Relaxed structures from a DFT study of Hf(MeCp)2Me(OMe) adsorbed on bare RuO2(110)

They can include metastable forms and reference structures, such as a clean host or a free molecule. Learned potentials proposed many of the starting structures, and made any amorphous part.

A slab (C14H20HfO73Ru36, net moment 7.3 μB), relaxed in vdW-DF2 with the first 36 atoms held:
144
Lattice="11.6063 0 0 -4.2956 10.7821 0 0 0 34.0362" pbc="T T F"
O 0 0 5.157
O 8.956 1.797 5.157
O 6.306 3.593 5.157
O 3.655 5.391 5.157
O 1.006 7.188 5.157
O -1.644 8.985 5.157
O 2.441 0.748 6.425
Ru 4.477 0.898 6.425
Ru 10.28 0.898 6.425
O 6.514 1.049 6.425
O -0.208 2.545 6.425
Ru 1.828 2.695 6.425
Ru 7.63 2.695 6.425
O 3.865 2.846 6.425
O 8.747 4.342 6.425
Ru -0.822 4.493 6.425
Ru 4.981 4.493 6.425
O 1.214 4.642 6.425
O 6.097 6.139 6.425
Ru 2.331 6.29 6.425
Ru 8.134 6.29 6.425
O -1.436 6.44 6.425
O 3.447 7.936 6.425
Ru -0.32 8.086 6.425
Ru 5.483 8.086 6.425
O 7.519 8.237 6.425
O 0.797 9.732 6.425
Ru -2.969 9.883 6.425
Ru 2.833 9.883 6.425
O 4.869 10.034 6.425
O 0 0 7.691
O 8.956 1.797 7.691
O 6.306 3.593 7.691
O 3.655 5.391 7.691
O 1.006 7.188 7.691
O -1.644 8.985 7.691
O 4.478 0.895 8.367
O 1.829 2.696 8.364
O -0.825 4.496 8.364
O 8.133 6.292 8.367
O 5.483 8.084 8.367
O 2.832 9.882 8.369
Ru 5.803 -0.001 9.622
Ru 3.154 1.793 9.614
Ru 0.501 3.598 9.611
Ru -2.149 5.392 9.619
Ru 6.809 7.188 9.621
Ru 4.158 8.983 9.619
Ru 11.604 0 9.701
O 2.032 0.144 9.676
O 6.924 1.649 9.675
Ru 8.957 1.796 9.703
O -0.618 1.944 9.671
O 4.274 3.446 9.672
Ru 6.307 3.593 9.701
O 8.34 3.739 9.674
O 1.62 5.247 9.676
Ru 3.654 5.391 9.695
O 5.69 5.536 9.675
O -1.027 7.041 9.68
Ru 1.004 7.188 9.715
O 3.036 7.335 9.68
O 7.928 8.839 9.678
Ru -1.643 8.982 9.7
O 0.39 9.128 9.681
O 5.276 10.635 9.672
O 4.475 0.892 10.884
O 1.826 2.702 10.864
O -0.823 4.495 10.877
O 8.136 6.292 10.888
O 5.481 8.084 10.886
O 2.834 9.88 10.881
O 11.59 0 11.684
O 8.959 1.793 11.691
O 6.313 3.59 11.681
O 3.67 5.387 11.685
O 1.001 7.185 11.711
O -1.655 8.989 11.697
Ru 4.474 0.893 12.809
Ru 1.825 2.694 12.779
Ru -0.828 4.491 12.797
Ru 8.135 6.291 12.81
Ru 5.479 8.081 12.808
Ru 2.827 9.881 12.805
O 2.438 0.779 12.949
O 1.206 4.633 12.939
Ru 10.276 0.894 13.044
O 6.501 1.022 12.96
O -0.192 2.569 12.978
Ru 7.632 2.69 13.025
O 3.84 2.825 12.959
O 8.763 4.363 12.986
Ru 4.994 4.482 13.036
O 6.116 6.161 12.986
Ru 2.363 6.264 12.978
O -1.441 6.43 12.986
O 3.445 7.945 12.963
Ru -0.352 8.11 12.994
O 7.501 8.214 12.996
O 0.809 9.732 12.955
Ru -2.988 9.898 13.039
O 4.847 10.001 12.995
O 11.601 0.001 14.201
O 8.944 1.778 14.185
O 6.302 3.586 14.188
O 3.687 5.378 14.159
O -1.653 9.043 14.163
O 1.009 7.123 14.473
H 3.959 0.563 15.038
H 5.254 1.812 15.32
H 1.625 4.013 15.268
H -1.277 3.812 15.509
H 3.655 7.898 15.508
H 7.561 0.381 15.65
C 4.665 1.009 15.763
H 8.627 6.356 15.789
H 4.949 8.98 16.044
H -3.013 8.114 16.078
C 2.586 10.528 16.211
C 1.46 4.407 16.257
Hf 0.626 6.79 16.342
C 1.234 10.71 16.342
C 4.08 8.405 16.375
H 4.014 1.455 16.523
C -2.675 7.156 16.476
C -1.036 3.643 16.563
O -1.248 7.171 16.59
H -0.939 2.559 16.672
H 3.448 5.282 16.722
C 0.232 4.343 16.994
C 2.436 5.086 17.038
C 3.053 9.355 17.041
H 4.42 7.649 17.086
H 9.712 3.971 17.153
C 0.725 9.668 17.212
H 8.485 6.964 17.456
C 1.729 8.779 17.573
H -0.302 9.631 17.556
H 3.552 9.786 17.928
C 0.47 4.989 18.245
C 1.817 5.451 18.27
H 1.686 8.189 18.484
H -0.266 5.127 19.025
H 2.294 5.965 19.091
